Relaxed structures: Fm-3m Pd(110) on Ibam Ba2ZnAs2(010)

9 cells of Pd(110) on 2 of Ba2ZnAs2(010), with [1-11] along [001]; the film is strained by −3.1% and −3.9% in the plane and +4.9% along its normal. The learned potential PET-MAD placed the film on the substrate, for up to three pairs of terminations. DFT then relaxed up to 6 Å on each side of the interface, with the rest of the substrate held and the rest of the film rigid, and the same atoms of each slab alone.

The interface (As32Ba32Pd81Zn16), relaxed in r2SCAN+rVV10:
161
Lattice="6.543 0 0 0 13.7614 0 0 0 50.4" pbc="T T F"
Ba 3.272 1.462 6.613
Ba 6.541 5.43 6.611
Ba 3.272 8.343 6.613
Ba 6.541 12.31 6.611
As 0 2.061 7.062
As 3.267 4.833 7.062
As 0 8.942 7.062
As 3.267 11.714 7.062
Zn 1.639 3.448 8.508
Zn 4.907 3.45 8.509
Zn 1.639 10.329 8.508
Zn 4.907 10.33 8.509
As 3.272 2.05 9.893
As 0 4.838 9.895
As 3.272 8.931 9.893
As 0 11.719 9.895
Ba 0 1.338 10.351
Ba 3.27 5.554 10.352
Ba 0 8.219 10.351
Ba 3.27 12.435 10.352
Ba 3.272 2.097 13.297
Ba 0 4.784 13.297
Ba 3.272 8.978 13.297
Ba 0 11.664 13.297
As 0 1.385 13.72
As 3.272 5.495 13.72
As 0 8.266 13.72
As 3.272 12.376 13.72
Zn 1.636 0 15.165
Zn 4.907 0 15.165
Zn 1.636 6.881 15.165
Zn 4.907 6.881 15.165
As 3.272 1.385 16.611
As 0 5.495 16.611
As 3.272 8.266 16.611
As 0 12.376 16.611
Ba 0 2.097 17.034
Ba 3.272 4.784 17.034
Ba 0 8.978 17.034
Ba 3.272 11.664 17.034
Ba 3.272 1.343 20.015
Ba 0 5.537 20.015
Ba 3.272 8.224 20.015
Ba 0 12.418 20.015
As 0 2.055 20.438
As 3.272 4.826 20.438
As 0 8.936 20.438
As 3.272 11.706 20.438
Zn 1.636 3.44 21.884
Zn 4.907 3.44 21.884
Zn 1.636 10.321 21.884
Zn 4.907 10.321 21.884
As 3.272 2.055 23.329
As 0 4.826 23.329
As 3.272 8.936 23.329
As 0 11.706 23.329
Ba 0 1.343 23.752
Ba 3.272 5.537 23.752
Ba 0 8.224 23.752
Ba 3.272 12.418 23.752
Ba 3.245 2.132 26.663
Ba 6.535 11.591 26.658
Ba 0.012 4.846 26.775
Ba 3.259 8.944 26.788
As 6.527 1.445 27.011
As 3.231 12.35 26.975
As 3.28 5.606 27.264
As 0.037 8.234 27.348
Zn 4.876 13.738 28.326
Zn 1.606 13.742 28.411
Zn 4.945 6.928 28.779
Zn 1.615 6.891 28.887
As 6.509 12.395 29.767
As 3.213 1.24 29.895
Ba 3.197 4.343 30.299
As 0.018 5.361 30.331
As 3.252 8.335 30.291
Ba 3.337 11.818 30.314
Ba 6.406 1.804 30.36
Ba 0.141 9.396 30.712
Pd 5.075 7.076 31.336
Pd 1.685 6.798 31.699
Pd 3.96 0.612 32.218
Pd 6.14 12.768 32.192
Pd 6.253 3.922 32.345
Pd 1.882 2.224 32.413
Pd 3.871 9.552 32.352
Pd 1.711 11.218 32.573
Pd 3.953 5.21 32.74
Pd 6.166 1.391 33.666
Pd 6.306 6.24 33.677
Pd 1.623 8.799 33.71
Pd 3.963 12.043 33.696
Pd 1.781 13.603 33.747
Pd 4.015 2.886 33.839
Pd 6.039 10.424 33.773
Pd 1.791 4.492 33.89
Pd 3.927 7.473 33.927
Pd 6.134 12.822 35.123
Pd 3.974 0.587 35.155
Pd 1.775 2.114 35.236
Pd 6.164 3.691 35.198
Pd 3.887 9.784 35.21
Pd 1.788 6.713 35.324
Pd 6.108 8.272 35.316
Pd 1.731 11.274 35.258
Pd 4.003 5.196 35.379
Pd 6.13 1.343 36.642
Pd 3.952 12.088 36.645
Pd 3.969 2.864 36.688
Pd 1.774 4.39 36.714
Pd 6.159 5.956 36.696
Pd 3.957 7.507 36.737
Pd 1.761 9.025 36.694
Pd 6.106 10.56 36.693
Pd 1.769 13.594 36.663
Pd 3.953 0.601 38.136
Pd 1.772 2.13 38.136
Pd 6.134 3.659 38.136
Pd 3.953 5.188 38.136
Pd 1.772 6.717 38.136
Pd 6.134 8.246 38.136
Pd 3.953 9.775 38.136
Pd 1.772 11.304 38.136
Pd 6.134 12.833 38.136
Pd 6.135 1.367 39.559
Pd 3.953 2.896 39.559
Pd 1.772 4.425 39.559
Pd 6.135 5.954 39.559
Pd 3.953 7.483 39.559
Pd 1.772 9.012 39.559
Pd 6.135 10.541 39.559
Pd 3.953 12.07 39.559
Pd 1.772 13.599 39.559
Pd 3.956 0.602 41.006
Pd 1.775 2.131 41.006
Pd 6.137 3.66 41.006
Pd 3.956 5.189 41.006
Pd 1.775 6.718 41.006
Pd 6.137 8.247 41.006
Pd 3.956 9.776 41.006
Pd 1.775 11.305 41.006
Pd 6.137 12.834 41.006
Pd 6.138 1.366 42.469
Pd 3.957 2.895 42.469
Pd 1.776 4.425 42.469
Pd 6.138 5.954 42.469
Pd 3.957 7.483 42.469
Pd 1.776 9.012 42.469
Pd 6.138 10.541 42.469
Pd 3.957 12.07 42.469
Pd 1.776 13.599 42.469
Pd 3.958 0.602 43.85
Pd 1.777 2.131 43.85
Pd 6.139 3.66 43.85
Pd 3.958 5.189 43.85
Pd 1.777 6.718 43.85
Pd 6.139 8.247 43.85
Pd 3.958 9.776 43.85
Pd 1.777 11.305 43.85
Pd 6.139 12.834 43.85

The strained slab of Fm-3m Pd(110) alone (Pd81), relaxed in r2SCAN+rVV10:
81
Lattice="6.543 0 0 0 13.7614 0 0 0 25.6" pbc="T T F"
Pd 3.958 0.602 7.081
Pd 1.777 2.131 7.081
Pd 6.139 3.66 7.081
Pd 3.958 5.189 7.081
Pd 1.777 6.719 7.081
Pd 6.139 8.248 7.081
Pd 3.958 9.777 7.081
Pd 1.777 11.306 7.081
Pd 6.139 12.835 7.081
Pd 6.138 1.367 8.456
Pd 3.957 2.896 8.456
Pd 1.776 4.425 8.456
Pd 6.138 5.954 8.456
Pd 3.957 7.483 8.456
Pd 1.776 9.012 8.456
Pd 6.138 10.541 8.456
Pd 3.957 12.07 8.456
Pd 1.776 13.599 8.456
Pd 3.956 0.603 9.915
Pd 1.775 2.131 9.915
Pd 6.137 3.661 9.915
Pd 3.956 5.19 9.915
Pd 1.775 6.719 9.915
Pd 6.137 8.248 9.915
Pd 3.956 9.777 9.915
Pd 1.775 11.306 9.915
Pd 6.137 12.835 9.915
Pd 6.136 1.367 11.36
Pd 3.955 2.896 11.36
Pd 1.774 4.425 11.36
Pd 6.136 5.954 11.36
Pd 3.955 7.483 11.36
Pd 1.774 9.012 11.36
Pd 6.136 10.541 11.36
Pd 3.955 12.07 11.36
Pd 1.774 13.599 11.36
Pd 3.955 0.602 12.802
Pd 1.774 2.131 12.802
Pd 6.136 3.66 12.802
Pd 3.955 5.189 12.802
Pd 1.774 6.718 12.802
Pd 6.136 8.247 12.802
Pd 3.955 9.777 12.802
Pd 1.774 11.306 12.802
Pd 6.136 12.835 12.802
Pd 6.137 1.368 14.226
Pd 3.956 2.897 14.226
Pd 1.775 4.426 14.226
Pd 6.137 5.955 14.226
Pd 3.956 7.484 14.226
Pd 1.775 9.013 14.226
Pd 6.137 10.542 14.226
Pd 3.956 12.071 14.226
Pd 1.775 13.6 14.226
Pd 3.958 0.603 15.672
Pd 1.777 2.132 15.672
Pd 6.139 3.661 15.672
Pd 3.958 5.19 15.672
Pd 1.777 6.719 15.672
Pd 6.139 8.248 15.672
Pd 3.958 9.777 15.672
Pd 1.777 11.306 15.672
Pd 6.139 12.835 15.672
Pd 6.141 1.368 17.136
Pd 3.96 2.897 17.136
Pd 1.779 4.426 17.136
Pd 6.141 5.955 17.136
Pd 3.96 7.484 17.136
Pd 1.779 9.013 17.136
Pd 6.141 10.542 17.136
Pd 3.96 12.071 17.136
Pd 1.779 13.6 17.136
Pd 3.961 0.603 18.516
Pd 1.78 2.132 18.516
Pd 6.142 3.661 18.516
Pd 3.961 5.19 18.516
Pd 1.78 6.719 18.516
Pd 6.142 8.248 18.516
Pd 3.961 9.777 18.516
Pd 1.78 11.306 18.516
Pd 6.142 12.835 18.516
